Relaxed structures: Ca4In8O15N

A second N atom was put on O sites at different distances from the first, in N-doped CaIn2O4. All runs used one cell of 28 atoms, in which the atoms and the lattice relaxed.

Ca4In8O15N (P1), spin-polarized, relaxed in PBEsol:
28
Lattice="1.6074 5.3247 -0.0108 -6.4296 0 -0.0001 3.2149 -0.0212 10.347" pbc="T T T"
O -1.606 5.307 0
In -3.215 3.885 0.747
In 0.001 3.89 0.73
O -4.837 2.413 1.161
O -1.593 2.414 1.158
Ca -3.212 1.172 2.604
Ca -0.003 1.175 2.602
O -3.22 4.887 2.575
O 0.006 4.88 2.568
O -1.626 2.436 3.98
O 1.627 2.447 3.99
In -3.213 3.925 4.43
In -0.002 3.9 4.42
O -3.207 -0.007 5.124
O -0.006 0.056 5.133
In -1.604 1.434 5.938
In 1.603 1.426 5.95
O 0.002 2.916 6.34
N -3.218 2.845 6.372
O -1.588 0.402 7.772
O 1.588 0.384 7.777
Ca -1.588 4.142 7.761
Ca 1.587 4.121 7.769
O 3.216 2.86 9.117
O 0 2.868 9.177
In -1.603 1.396 9.595
In 1.604 1.392 9.592
O -1.608 5.282 10.323

Ca2In4O7N (Cm), close pair, relaxed in PBEsol:
{"group": "Cm", "cell": {"a": 6.475, "b": 20.19, "c": 5.645, "beta": 106.44}, "sites": [["Ca", "2a", 0.3196, 0.5, 0.7945], ["Ca", "2a", 0.3281, 0, 0.7754], ["Ca", "4b", 0.4299, 0.2489, 0.2227], ["In", "4b", 0.059, 0.3401, 0.737], ["In", "4b", 0.0615, 0.1588, 0.7451], ["In", "4b", 0.1911, 0.0846, 0.2715], ["In", "4b", 0.1952, 0.415, 0.276], ["N", "4b", 0.4988, 0.462, 0.4999], ["O", "2a", 0.1287, 0.5, 0.0657], ["O", "2a", 0.1535, 0, 0.0577], ["O", "4b", 0.0106, 0.4317, 0.5445], ["O", "4b", 0.1066, 0.2508, 0.926], ["O", "4b", 0.228, 0.1787, 0.4666], ["O", "4b", 0.2543, 0.3208, 0.4642], ["O", "4b", 0.3748, 0.1275, 0.0083], ["O", "4b", 0.3754, 0.3764, 0.9914]]}

Ca2In4O7N (P1), middle pair, spin-polarized, relaxed in PBEsol:
28
Lattice="1.6084 5.3574 -0.0105 -6.4343 0.0002 -0.0003 3.2176 -0.021 10.3331" pbc="T T T"
In -3.217 3.91 0.739
In 0 3.911 0.739
O -4.827 2.432 1.154
O -1.608 2.432 1.154
Ca -3.217 1.177 2.606
Ca 0 1.177 2.607
O -3.217 4.919 2.564
O 0 4.917 2.566
O -1.611 2.47 3.962
O 1.612 2.471 3.962
In -3.217 3.944 4.414
In 0 3.942 4.415
O -3.217 0.034 5.1
O 0.001 0.035 5.098
In -1.608 1.432 5.94
In 1.607 1.431 5.94
N -3.218 2.879 6.347
N 0 2.881 6.346
O -1.608 0.386 7.779
O 1.609 0.384 7.779
Ca -1.607 4.177 7.782
Ca 1.608 4.176 7.783
O 0.001 2.875 9.134
O 3.218 2.875 9.131
In -1.608 1.403 9.583
In 1.609 1.402 9.583
O -1.608 5.31 10.32
O 1.609 5.31 10.321

Ca2In4O7N (P1), far pair, spin-polarized, relaxed in PBEsol:
28
Lattice="1.6156 5.3678 0.0002 -6.4594 -0.001 0 3.2297 0.0002 10.2678" pbc="T T T"
O -0.009 0.047 0.025
O -1.601 5.352 0.048
In -0.001 3.937 0.726
In -3.226 3.958 0.73
O -4.841 2.476 1.159
O -1.616 2.466 1.168
Ca -3.224 1.181 2.567
Ca -0.006 1.181 2.567
O -3.237 4.945 2.567
O 0.011 4.931 2.567
O -1.618 2.466 3.967
O 1.616 2.476 3.974
In -0.002 3.937 4.408
In -3.227 3.958 4.404
O -0.009 0.046 5.109
O -1.601 5.352 5.086
In -1.616 1.438 5.9
In 1.615 1.438 5.908
N -3.231 2.856 6.324
O 0.003 2.919 6.355
O -1.615 0.374 7.698
O 1.615 0.375 7.704
Ca -1.614 4.19 7.692
Ca 1.616 4.191 7.709
O 3.231 2.919 9.048
N -0.004 2.856 9.078
In -1.616 1.437 9.493
In 1.613 1.439 9.502
